Relaxed structures: Pm-3m LaPb3(100) on Ccce AuSn4(001)

5 cells of LaPb3(100) on 3 of AuSn4(001), with [011] along [1-10]; the film is strained by −0.3% and −4.2% in the plane and +3.2% along its normal. The learned potential PET-MAD placed the film on the substrate, for up to three pairs of terminations. DFT then relaxed up to 6 Å on each side of the interface, with the rest of the substrate held and the rest of the film rigid, and the same atoms of each slab alone.

The interface (12 Au, 15 La, 45 Pb and 48 Sn atoms), relaxed in r2SCAN+rVV10:
120
Lattice="-3.2663 5.9015 0 -16.3315 -5.9015 0 0 0 40.32" pbc="T T F"
Sn -14.314 1.385 6.749
Sn -7.781 1.385 6.749
Sn -1.249 1.385 6.749
Sn -18.333 -1.388 6.758
Sn -11.8 -1.388 6.758
Sn -5.267 -1.388 6.758
Au -16.327 0.008 7.971
Au -9.794 0.008 7.971
Au -3.262 0.008 7.971
Sn -15.309 -4.345 8.665
Sn -14.082 -1.548 8.664
Sn -7.549 -1.548 8.664
Sn -12.042 1.556 8.665
Sn -5.51 1.556 8.665
Sn -4.283 4.354 8.664
Sn -17.505 -1.573 9.925
Sn -10.972 -1.573 9.925
Sn -4.44 -1.573 9.925
Sn -15.156 1.577 9.933
Sn -8.623 1.577 9.933
Sn -2.091 1.577 9.933
Au -13.065 0.001 10.949
Au -6.533 0.001 10.949
Au 0 0.001 10.949
Sn -14.134 -4.356 12.017
Sn -15.263 -1.545 12.017
Sn -8.73 -1.545 12.017
Sn -10.867 1.545 12.017
Sn -4.335 1.545 12.017
Sn -5.464 4.356 12.017
Sn -18.529 -1.545 13.113
Sn -11.997 -1.545 13.113
Sn -5.464 -1.545 13.113
Sn -14.134 1.545 13.113
Sn -7.601 1.545 13.113
Sn -1.068 1.545 13.113
Au -16.31 0.007 14.219
Au -9.813 -0.011 14.219
Au -3.268 -0.003 14.223
Sn -15.211 -4.326 15.198
Sn -14.144 -1.561 15.223
Sn -7.649 -1.582 15.203
Sn -11.983 1.554 15.221
Sn -5.413 1.552 15.188
Sn -4.389 4.338 15.181
Sn -17.465 -1.625 16.328
Sn -8.658 1.613 16.336
Sn -10.917 -1.536 16.449
Sn -4.369 -1.477 16.527
Sn -15.216 1.519 16.462
Sn -2.158 1.469 16.514
Au -19.516 -0.041 17.31
Au -6.613 0.024 17.331
Au -13.062 -0.006 17.456
Sn -15.322 -1.511 18.287
Sn -10.805 1.5 18.292
Sn -4.549 1.532 18.341
Sn -5.236 4.364 18.347
Sn -14.237 -4.404 18.376
Sn -8.641 -1.519 18.374
Pb -16.755 -4.034 20.484
Pb -6.152 -1.905 20.483
La -18.39 -1.07 20.465
La -7.787 1.034 20.475
Pb -10.818 -0.653 20.574
Pb -15.357 0.607 20.598
La -13.702 -2.341 20.939
La -12.469 2.297 20.93
La -3.291 -0.024 20.956
Pb -4.923 2.929 21.091
Pb -14.403 -4.764 23.18
Pb -16.083 -1.774 23.179
Pb -8.51 -1.18 23.179
Pb -10.095 1.73 23.179
Pb -13.084 -0.022 23.323
Pb -5.649 0.489 23.267
Pb -2.555 2.383 23.26
Pb -7.292 3.472 23.265
Pb -4.195 5.365 23.263
Pb -11.451 -2.972 23.359
Pb -16.681 -4.154 25.782
La -13.741 -2.384 25.782
Pb -6.229 -1.794 25.782
La -18.314 -1.204 25.782
Pb -10.802 -0.613 25.782
La -3.289 -0.023 25.782
Pb -15.375 0.567 25.782
La -7.862 1.157 25.782
La -12.435 2.337 25.782
Pb -4.922 2.927 25.782
Pb -14.395 -4.744 28.322
Pb -11.455 -2.974 28.322
Pb -16.028 -1.794 28.322
Pb -8.515 -1.204 28.322
Pb -13.088 -0.023 28.322
Pb -5.576 0.567 28.322
Pb -10.149 1.747 28.322
Pb -2.636 2.337 28.322
Pb -7.209 3.518 28.322
Pb -4.269 5.288 28.322
La -13.75 -2.386 30.709
La -18.323 -1.206 30.709
La -3.298 -0.026 30.709
La -7.87 1.155 30.709
La -12.443 2.335 30.709
Pb -16.684 -4.155 31.262
Pb -6.231 -1.795 31.262
Pb -10.804 -0.614 31.262
Pb -15.377 0.566 31.262
Pb -4.925 2.927 31.262
Pb -14.392 -4.741 33.584
Pb -11.461 -2.975 33.553
Pb -16.034 -1.795 33.553
Pb -8.513 -1.2 33.584
Pb -13.086 -0.02 33.584
Pb -5.582 0.565 33.553
Pb -10.154 1.746 33.553
Pb -2.634 2.341 33.584
Pb -7.206 3.521 33.584
Pb -4.275 5.286 33.553

The strained slab of Pm-3m LaPb3(100) alone (15 La and 45 Pb atoms), relaxed in r2SCAN+rVV10:
60
Lattice="-3.2663 5.9015 0 -16.3315 -5.9015 0 0 0 25.92" pbc="T T F"
Pb -16.683 -4.164 6.384
Pb -6.23 -1.803 6.384
Pb -10.803 -0.623 6.384
Pb -15.376 0.557 6.384
Pb -4.924 2.918 6.384
La -13.742 -2.393 6.728
La -18.315 -1.213 6.728
La -3.29 -0.033 6.728
La -7.863 1.148 6.728
La -12.436 2.328 6.728
Pb -14.394 -4.753 9.053
Pb -11.454 -2.981 9.087
Pb -16.027 -1.801 9.087
Pb -8.515 -1.212 9.053
Pb -13.087 -0.032 9.053
Pb -5.575 0.559 9.087
Pb -10.148 1.74 9.087
Pb -2.635 2.329 9.053
Pb -7.208 3.509 9.053
Pb -4.269 5.28 9.087
Pb -16.68 -4.163 11.585
La -13.74 -2.392 11.585
Pb -6.228 -1.802 11.585
La -18.313 -1.212 11.585
Pb -10.8 -0.622 11.585
La -3.288 -0.032 11.585
Pb -15.373 0.558 11.585
La -7.861 1.149 11.585
La -12.434 2.329 11.585
Pb -4.921 2.919 11.585
Pb -14.393 -4.753 14.125
Pb -11.454 -2.982 14.125
Pb -16.026 -1.802 14.125
Pb -8.514 -1.212 14.125
Pb -13.087 -0.032 14.125
Pb -5.574 0.558 14.125
Pb -10.147 1.739 14.125
Pb -2.635 2.329 14.125
Pb -7.207 3.509 14.125
Pb -4.268 5.28 14.125
La -13.748 -2.395 16.512
La -18.321 -1.214 16.512
La -3.296 -0.034 16.512
La -7.869 1.146 16.512
La -12.442 2.327 16.512
Pb -16.682 -4.164 17.065
Pb -6.23 -1.803 17.065
Pb -10.803 -0.623 17.065
Pb -15.376 0.558 17.065
Pb -4.923 2.918 17.065
Pb -14.391 -4.75 19.387
Pb -11.46 -2.984 19.355
Pb -16.032 -1.804 19.355
Pb -8.512 -1.209 19.387
Pb -13.084 -0.028 19.387
Pb -5.58 0.557 19.355
Pb -10.153 1.737 19.355
Pb -2.632 2.332 19.387
Pb -7.205 3.512 19.387
Pb -4.274 5.278 19.355

The interface (12 Au, 15 La, 45 Pb and 48 Sn atoms), relaxed in r2SCAN+rVV10:
120
Lattice="-3.2663 5.9015 0 -16.3315 -5.9015 0 0 0 40.32" pbc="T T F"
Sn -18.333 -1.388 6.682
Sn -11.8 -1.388 6.682
Sn -5.267 -1.388 6.682
Sn -14.314 1.385 6.673
Sn -7.781 1.385 6.673
Sn -1.249 1.385 6.673
Au -16.327 0.008 7.895
Au -9.794 0.008 7.895
Au -3.262 0.008 7.895
Sn -15.309 -4.345 8.59
Sn -14.082 -1.548 8.588
Sn -7.549 -1.548 8.588
Sn -12.042 1.556 8.59
Sn -5.51 1.556 8.59
Sn -4.283 4.354 8.588
Sn -17.505 -1.573 9.849
Sn -10.972 -1.573 9.849
Sn -4.44 -1.573 9.849
Sn -15.156 1.577 9.857
Sn -8.623 1.577 9.857
Sn -2.091 1.577 9.857
Au -13.065 0.001 10.873
Au -6.533 0.001 10.873
Au 0 0.001 10.873
Sn -14.134 -4.356 11.941
Sn -15.263 -1.545 11.941
Sn -8.73 -1.545 11.941
Sn -10.867 1.545 11.941
Sn -4.335 1.545 11.941
Sn -5.464 4.356 11.941
Sn -18.529 -1.545 13.037
Sn -11.997 -1.545 13.037
Sn -5.464 -1.545 13.037
Sn -14.134 1.545 13.037
Sn -7.601 1.545 13.037
Sn -1.068 1.545 13.037
Au -3.264 -0.006 14.14
Au -16.322 -0.002 14.159
Au -9.802 -0.009 14.159
Sn -15.196 -4.287 15.049
Sn -7.665 -1.631 15.05
Sn -14.151 -1.529 15.103
Sn -11.976 1.512 15.101
Sn -5.402 1.578 15.058
Sn -4.393 4.313 15.062
Sn -17.394 -1.549 16.382
Sn -10.876 -1.535 16.422
Sn -4.33 -1.538 16.386
Sn -15.251 1.518 16.424
Sn -8.733 1.531 16.386
Sn -2.192 1.519 16.384
Au -6.512 0.013 17.073
Au -3.278 5.871 17.078
Au -13.061 -0.006 17.266
Sn -14.339 -4.436 18.197
Sn -8.52 -1.479 18.192
Sn -15.093 -1.612 18.251
Sn -4.475 1.511 18.28
Sn -11.033 1.6 18.259
Sn -5.313 4.362 18.288
Pb -13.032 -0.049 20.426
Pb -11.39 -3.002 20.779
Pb -2.639 2.337 20.811
Pb -7.096 3.462 20.818
Pb -5.63 0.46 20.895
Pb -4.082 5.346 20.893
Pb -14.189 -4.869 21.09
Pb -16.069 -1.929 21.058
Pb -8.576 -1.14 21.1
Pb -9.994 1.799 21.057
Pb -3.226 -0.055 23.212
Pb -13.618 -2.409 23.312
Pb -12.434 2.297 23.314
La -16.607 -4.198 23.61
La -6.179 -1.814 23.609
Pb -18.27 -1.27 23.593
Pb -7.783 1.159 23.599
La -4.86 2.897 23.613
La -10.747 -0.615 23.652
La -15.306 0.505 23.653
Pb -14.335 -4.778 26.058
Pb -11.395 -3.008 26.058
Pb -15.968 -1.828 26.058
Pb -8.456 -1.238 26.058
Pb -13.028 -0.057 26.058
Pb -5.516 0.533 26.058
Pb -10.089 1.713 26.058
Pb -2.576 2.303 26.058
Pb -7.149 3.484 26.058
Pb -4.209 5.254 26.058
La -16.621 -4.188 28.598
Pb -13.682 -2.418 28.598
La -6.169 -1.828 28.598
Pb -18.254 -1.238 28.598
La -10.742 -0.647 28.598
Pb -3.229 -0.057 28.598
La -15.315 0.533 28.598
Pb -7.802 1.123 28.598
Pb -12.375 2.303 28.598
La -4.862 2.893 28.598
Pb -14.333 -4.771 31.074
Pb -11.395 -3.005 31.109
Pb -15.968 -1.824 31.109
Pb -8.454 -1.23 31.074
Pb -13.027 -0.05 31.074
Pb -5.515 0.536 31.109
Pb -10.088 1.717 31.109
Pb -2.574 2.31 31.074
Pb -7.147 3.491 31.074
Pb -4.209 5.257 31.109
La -16.63 -4.186 33.436
La -6.178 -1.825 33.436
La -10.751 -0.645 33.436
La -15.323 0.535 33.436
La -4.871 2.896 33.436
Pb -13.691 -2.416 33.65
Pb -18.264 -1.236 33.65
Pb -3.239 -0.055 33.65
Pb -7.811 1.125 33.65
Pb -12.384 2.305 33.65

The strained slab of Pm-3m LaPb3(100) alone (15 La and 45 Pb atoms), relaxed in r2SCAN+rVV10:
60
Lattice="-3.2663 5.9015 0 -16.3315 -5.9015 0 0 0 25.92" pbc="T T F"
Pb -11.387 -3.001 6.533
Pb -15.96 -1.821 6.533
Pb -5.507 0.54 6.533
Pb -10.08 1.72 6.533
Pb -4.201 5.261 6.533
Pb -14.334 -4.778 6.565
Pb -8.454 -1.238 6.565
Pb -13.027 -0.057 6.565
Pb -2.575 2.303 6.565
Pb -7.148 3.484 6.565
Pb -13.679 -2.417 8.856
Pb -18.252 -1.237 8.856
Pb -3.227 -0.057 8.856
Pb -7.799 1.124 8.856
Pb -12.372 2.304 8.856
La -16.62 -4.187 9.407
La -6.168 -1.826 9.407
La -10.741 -0.646 9.407
La -15.314 0.534 9.407
La -4.861 2.895 9.407
Pb -14.326 -4.774 11.795
Pb -11.386 -3.004 11.795
Pb -15.959 -1.824 11.795
Pb -8.447 -1.234 11.795
Pb -13.02 -0.053 11.795
Pb -5.507 0.537 11.795
Pb -10.08 1.717 11.795
Pb -2.567 2.307 11.795
Pb -7.14 3.488 11.795
Pb -4.2 5.258 11.795
La -16.612 -4.184 14.335
Pb -13.673 -2.414 14.335
La -6.16 -1.824 14.335
Pb -18.246 -1.234 14.335
La -10.733 -0.643 14.335
Pb -3.221 -0.053 14.335
La -15.306 0.537 14.335
Pb -7.793 1.127 14.335
Pb -12.366 2.307 14.335
La -4.854 2.897 14.335
Pb -14.324 -4.767 16.811
Pb -11.386 -3.001 16.847
Pb -15.959 -1.82 16.847
Pb -8.445 -1.227 16.811
Pb -13.018 -0.046 16.811
Pb -5.507 0.54 16.847
Pb -10.079 1.72 16.847
Pb -2.566 2.314 16.811
Pb -7.138 3.495 16.811
Pb -4.2 5.261 16.847
La -16.621 -4.182 19.173
La -6.169 -1.822 19.173
La -10.742 -0.641 19.173
La -15.315 0.539 19.173
La -4.862 2.9 19.173
Pb -13.682 -2.412 19.387
Pb -18.255 -1.232 19.387
Pb -3.23 -0.052 19.387
Pb -7.803 1.129 19.387
Pb -12.375 2.309 19.387
